Relaxed structures from a DFT study of the etch step (*O)2SiF2 + HF(g) → (*O)SiF3 + *OH (HF breaking the Si-O back bond; once the site has reacted with 1 HF) on amorphous SiO2 with 4.1 OH per nm²

They can include metastable forms and reference structures, such as a clean host or a free molecule. Learned potentials proposed many of the starting structures, and made any amorphous part.

A slab (F3H13O59Si29), relaxed in r2SCAN+rVV10 with the first 34 atoms held:
104
Lattice="12.0481 0 0 -0.1842 12.0409 0 0 0 25" pbc="T T F"
H 6.495 8.504 6
H 1.397 2.37 6.221
H 5.891 4.253 6.189
H 11.44 11.547 6.235
O 0.269 11.591 6.618
O 0.771 2.226 6.933
O 8.161 3.645 7.092
H 10.633 4.226 7.212
Si 6.606 3.958 7.436
Si 6.571 8.685 7.449
Si 0.771 0.764 7.654
O 7.192 10.182 7.744
H 2.94 4.14 7.884
Si 9.444 3.98 8.027
O 5.941 2.668 8.148
O 7.549 7.546 8.092
O 5.076 8.57 8.086
O 2.237 0.405 8.21
O 6.488 5.182 8.481
O 9.145 0.083 8.704
O 11.695 0.874 8.784
O 9.067 5.368 8.81
O 3.884 10.753 8.875
O 9.703 2.679 8.951
Si 7.654 6.183 8.968
Si 7.948 10.878 9.001
Si 3.326 0.06 9.347
Si 10.2 1.178 9.301
Si 4.285 9.267 9.312
O 8.806 9.659 9.647
O 2.968 8.441 9.835
O 6.863 11.426 10.101
O 5.329 9.28 10.562
O 2.308 11.819 10.685
Si 2.99 4.287 9.338
O 2.926 5.877 9.507
O 4.461 1.171 9.655
Si 5.35 2.521 9.66
O 4.376 3.76 9.976
O 1.802 3.555 10.165
O 7.371 6.441 10.541
Si 2.906 7.033 10.603
O 6.508 2.62 10.798
O 10.294 1.043 10.902
Si 9.192 9.504 11.208
O 1.527 6.945 11.42
O 10.659 10.084 11.444
O 11.694 3.174 11.483
O 4.245 6.993 11.523
O 9.011 3.159 11.741
Si 1.248 3.272 11.664
O 9.095 7.969 11.707
Si 7.068 11.472 11.72
Si 10.403 2.316 11.902
Si 5.031 8.375 11.909
Si 7.577 2.427 11.997
Si 7.741 7.088 11.972
Si 1.993 0.262 12.142
O 7.911 0.851 12.074
O 8.135 10.329 12.098
O 1.938 1.902 12.238
H 10.806 6.703 12.224
O 0.309 11.791 12.385
O 11.338 5.933 12.469
O 6.477 7.963 12.503
O 1.507 4.575 12.635
Si 0.904 6.097 12.644
O 5.82 11.305 12.737
Si 11.346 10.625 12.8
O 4.002 9.164 12.864
O 8.15 6.029 13.106
O 2.721 11.53 13.232
O 10.653 1.849 13.415
O 0.004 9.295 13.386
O 7.096 2.805 13.498
H 10.531 4.801 13.81
O 10.276 11.271 13.837
Si 3.318 10.183 13.926
O 1.225 6.969 13.975
Si 5.867 11.307 14.404
Si 10.254 0.71 14.498
O 9.896 4.696 14.54
Si 0.862 8.476 14.486
Si 8.807 5.936 14.589
Si 7.338 1.879 14.834
O 2.197 9.346 14.751
O 6.137 0.804 14.905
O 8.696 0.983 14.851
O 9.618 7.316 14.904
H 7.956 10.556 14.889
O 4.472 10.685 14.923
O 7.023 10.345 14.969
H 10.111 3.806 15.73
O 11.206 0.76 15.789
O 7.754 5.654 15.754
O -0.085 8.314 15.788
H 7.385 4.759 15.852
O 7.342 2.909 16.09
Si 10.389 8.113 16.077
F 9.709 9.524 16.22
H 11.113 1.551 16.335
F 10.108 3.22 16.511
H 8.147 2.88 16.628
F 10.241 7.354 17.438

A slab (F3H13O59Si29), relaxed in r2SCAN+rVV10 with the first 34 atoms held:
104
Lattice="12.0481 0 0 -0.1842 12.0409 0 0 0 25" pbc="T T F"
H 6.495 8.504 6
H 1.397 2.37 6.221
H 5.891 4.253 6.189
H 11.44 11.547 6.235
O 0.269 11.591 6.618
O 0.771 2.226 6.933
O 8.161 3.645 7.092
H 10.633 4.226 7.212
Si 6.606 3.958 7.436
Si 6.571 8.685 7.449
Si 0.771 0.764 7.654
O 7.192 10.182 7.744
H 2.94 4.14 7.884
Si 9.444 3.98 8.027
O 5.941 2.668 8.148
O 7.549 7.546 8.092
O 5.076 8.57 8.086
O 2.237 0.405 8.21
O 6.488 5.182 8.481
O 9.145 0.083 8.704
O 11.695 0.874 8.784
O 9.067 5.368 8.81
O 3.884 10.753 8.875
O 9.703 2.679 8.951
Si 7.654 6.183 8.968
Si 7.948 10.878 9.001
Si 3.326 0.06 9.347
Si 10.2 1.178 9.301
Si 4.285 9.267 9.312
O 8.806 9.659 9.647
O 2.968 8.441 9.835
O 6.863 11.426 10.101
O 5.329 9.28 10.562
O 2.308 11.819 10.685
Si 2.984 4.282 9.338
O 2.908 5.872 9.509
O 4.459 1.172 9.653
Si 5.349 2.521 9.661
O 4.373 3.762 9.974
O 1.798 3.545 10.164
O 7.37 6.436 10.545
Si 2.914 7.031 10.6
O 6.504 2.619 10.798
O 10.292 1.04 10.902
Si 9.19 9.503 11.21
O 1.547 6.967 11.436
O 11.683 3.178 11.478
O 4.261 6.983 11.507
O 10.656 10.076 11.465
O 9.002 3.159 11.733
Si 1.237 3.267 11.662
O 9.089 7.964 11.71
Si 7.064 11.47 11.72
Si 10.393 2.317 11.901
Si 5.028 8.373 11.903
Si 7.57 2.425 12.002
Si 7.73 7.092 11.974
Si 1.988 0.256 12.145
O 7.902 0.849 12.076
H 10.824 6.739 12.138
O 8.13 10.325 12.095
O 1.923 1.896 12.238
O 11.337 5.959 12.394
O 0.31 11.774 12.4
O 6.471 7.968 12.507
O 1.491 4.579 12.626
Si 0.898 6.103 12.631
O 5.813 11.283 12.728
O 3.983 9.148 12.848
Si 11.323 10.634 12.828
O 8.116 6.043 13.134
O 2.726 11.527 13.231
O 10.643 1.857 13.413
O -0.042 9.302 13.444
O 7.089 2.814 13.495
H 10.554 4.853 13.66
O 10.247 11.293 13.848
Si 3.318 10.174 13.916
O 1.18 6.962 13.98
O 9.972 4.721 14.433
Si 5.871 11.292 14.396
Si 10.223 0.738 14.51
Si 8.896 5.947 14.542
Si 0.857 8.473 14.501
O 2.198 9.334 14.741
O 8.666 1.014 14.848
O 6.123 0.783 14.892
Si 7.293 1.9 14.856
O 9.68 7.339 14.863
O 4.483 10.647 14.913
H 7.962 10.607 14.905
O 7.042 10.337 14.952
H 10.55 3.907 15.658
O 7.858 5.573 15.734
O 11.178 0.795 15.795
O -0.049 8.306 15.84
H 7.333 3.807 16.006
O 7.2 2.856 16.134
Si 10.419 8.129 16.064
F 9.736 9.533 16.217
H 11.194 1.649 16.254
F 10.858 3.448 16.438
H 8.03 5.923 16.613
F 10.161 7.326 17.392

A slab (F3H13O59Si29), relaxed in r2SCAN+rVV10 with the first 34 atoms held:
104
Lattice="12.0481 0 0 -0.1842 12.0409 0 0 0 25" pbc="T T F"
H 6.495 8.504 6
H 1.397 2.37 6.221
H 5.891 4.253 6.189
H 11.44 11.547 6.235
O 0.269 11.591 6.618
O 0.771 2.226 6.933
O 8.161 3.645 7.092
H 10.633 4.226 7.212
Si 6.606 3.958 7.436
Si 6.571 8.685 7.449
Si 0.771 0.764 7.654
O 7.192 10.182 7.744
H 2.94 4.14 7.884
Si 9.444 3.98 8.027
O 5.941 2.668 8.148
O 7.549 7.546 8.092
O 5.076 8.57 8.086
O 2.237 0.405 8.21
O 6.488 5.182 8.481
O 9.145 0.083 8.704
O 11.695 0.874 8.784
O 9.067 5.368 8.81
O 3.884 10.753 8.875
O 9.703 2.679 8.951
Si 7.654 6.183 8.968
Si 7.948 10.878 9.001
Si 3.326 0.06 9.347
Si 10.2 1.178 9.301
Si 4.285 9.267 9.312
O 8.806 9.659 9.647
O 2.968 8.441 9.835
O 6.863 11.426 10.101
O 5.329 9.28 10.562
O 2.308 11.819 10.685
Si 2.983 4.277 9.336
O 2.893 5.866 9.512
O 4.461 1.173 9.655
Si 5.352 2.523 9.663
O 4.372 3.761 9.976
O 1.793 3.521 10.146
O 7.369 6.422 10.545
Si 2.896 7.03 10.599
O 6.514 2.636 10.795
O 10.317 1.063 10.902
Si 9.187 9.508 11.213
O 1.52 6.942 11.429
O 11.697 3.227 11.513
O 4.24 6.983 11.51
O 10.65 10.093 11.46
O 9.021 3.175 11.74
Si 1.271 3.261 11.662
O 9.062 7.983 11.695
Si 7.069 11.482 11.719
H 11.011 5.467 11.75
Si 10.411 2.325 11.915
Si 5.024 8.366 11.901
Si 7.581 2.439 12.001
Si 7.738 7.094 11.969
Si 1.984 0.246 12.144
O 7.916 0.864 12.055
O 8.132 10.343 12.1
O 1.934 1.887 12.239
O 0.296 11.795 12.383
O 11.35 5.909 12.537
O 6.459 7.946 12.51
O 1.595 4.57 12.603
Si 0.928 6.07 12.651
O 5.816 11.307 12.727
Si 11.326 10.639 12.818
O 3.989 9.149 12.851
O 8.141 6.047 13.125
O 2.705 11.508 13.235
O 10.66 1.861 13.422
O -0.004 9.324 13.419
O 7.098 2.818 13.495
H 10.591 4.889 13.886
Si 3.312 10.162 13.923
O 10.26 11.293 13.852
O 1.17 6.948 13.986
Si 5.866 11.301 14.395
Si 10.23 0.736 14.516
Si 0.847 8.471 14.49
O 9.928 4.756 14.59
Si 8.849 5.985 14.576
O 2.207 9.304 14.749
O 8.67 1.011 14.834
O 6.127 0.79 14.895
Si 7.301 1.904 14.858
O 9.585 7.394 14.921
H 7.951 10.591 14.902
O 4.477 10.657 14.911
O 7.027 10.332 14.951
O 7.797 5.562 15.739
O 11.175 0.801 15.807
H 10.5 3.925 15.823
O -0.081 8.313 15.81
O 7.213 2.844 16.145
H 7.391 3.793 16.066
H 7.2 6.217 16.108
Si 10.39 8.167 16.092
F 9.741 9.589 16.242
H 11.178 1.653 16.272
F 10.877 3.419 16.54
F 10.194 7.402 17.446

A slab (F3H13O59Si29), relaxed in r2SCAN+rVV10 with the first 34 atoms held:
104
Lattice="12.0481 0 0 -0.1842 12.0409 0 0 0 25" pbc="T T F"
H 6.495 8.504 6
H 1.397 2.37 6.221
H 5.891 4.253 6.189
H 11.44 11.547 6.235
O 0.269 11.591 6.618
O 0.771 2.226 6.933
O 8.161 3.645 7.092
H 10.633 4.226 7.212
Si 6.606 3.958 7.436
Si 6.571 8.685 7.449
Si 0.771 0.764 7.654
O 7.192 10.182 7.744
H 2.94 4.14 7.884
Si 9.444 3.98 8.027
O 5.941 2.668 8.148
O 7.549 7.546 8.092
O 5.076 8.57 8.086
O 2.237 0.405 8.21
O 6.488 5.182 8.481
O 9.145 0.083 8.704
O 11.695 0.874 8.784
O 9.067 5.368 8.81
O 3.884 10.753 8.875
O 9.703 2.679 8.951
Si 7.654 6.183 8.968
Si 7.948 10.878 9.001
Si 3.326 0.06 9.347
Si 10.2 1.178 9.301
Si 4.285 9.267 9.312
O 8.806 9.659 9.647
O 2.968 8.441 9.835
O 6.863 11.426 10.101
O 5.329 9.28 10.562
O 2.308 11.819 10.685
Si 2.971 4.271 9.339
O 2.841 5.855 9.55
O 4.453 1.177 9.652
Si 5.344 2.526 9.658
O 4.373 3.773 9.968
O 1.801 3.488 10.142
O 7.369 6.441 10.539
Si 2.907 7.038 10.612
O 6.494 2.612 10.799
O 10.277 1.044 10.903
Si 9.179 9.501 11.212
O 11.675 3.167 11.451
O 1.563 7.035 11.489
O 4.276 6.971 11.485
O 10.64 10.087 11.474
Si 1.223 3.251 11.641
O 8.983 3.154 11.741
O 9.093 7.965 11.714
Si 7.053 11.468 11.721
Si 10.381 2.328 11.901
Si 5.048 8.354 11.895
Si 7.554 2.423 12.008
Si 7.754 7.064 11.974
Si 1.982 0.247 12.145
O 7.886 0.845 12.093
H 10.771 6.761 12.13
O 8.115 10.319 12.099
O 1.908 1.887 12.247
O 11.302 5.976 12.32
O 0.309 11.757 12.412
O 6.482 7.933 12.515
O 1.478 4.592 12.567
Si 0.838 6.097 12.579
O 5.8 11.276 12.726
Si 11.305 10.633 12.839
O 4.002 9.119 12.852
O 8.162 5.991 13.091
O 2.719 11.5 13.223
O 10.658 1.846 13.404
O 7.046 2.815 13.492
O -0.077 9.287 13.453
Si 3.315 10.147 13.903
O 10.239 11.303 13.865
O 1.109 6.898 14.003
Si 5.855 11.284 14.394
Si 10.196 0.757 14.503
Si 0.824 8.454 14.496
Si 8.815 5.783 14.564
O 9.633 4.403 14.667
O 2.189 9.284 14.707
H 7.947 10.526 14.838
O 6.116 0.771 14.894
O 8.654 1.055 14.862
Si 7.261 1.918 14.86
H 10.58 4.48 14.853
O 9.771 7.066 14.914
O 4.467 10.633 14.912
O 7.017 10.316 14.951
H 0.591 5.755 15.154
F 0.126 5.052 15.585
H 6.848 6.222 15.583
O 7.604 5.635 15.651
O 11.144 0.799 15.807
O -0.052 8.254 15.844
O 7.122 2.856 16.146
H 7.293 3.807 16.062
Si 10.425 7.956 16.086
F 9.656 9.328 16.143
H 11.016 1.493 16.456
F 10.265 7.256 17.477
